Relaxed crystal structures

RbZnSb (P213), relaxed in r2SCAN:
{"group": "P2_13", "cell": {"a": 7.37}, "sites": [["Rb", "4a", 0.1191, 0.1191, 0.1191], ["Zn", "4a", 0.3909, 0.3909, 0.3909], ["Sb", "4a", 0.8242, 0.8242, 0.8242]]}
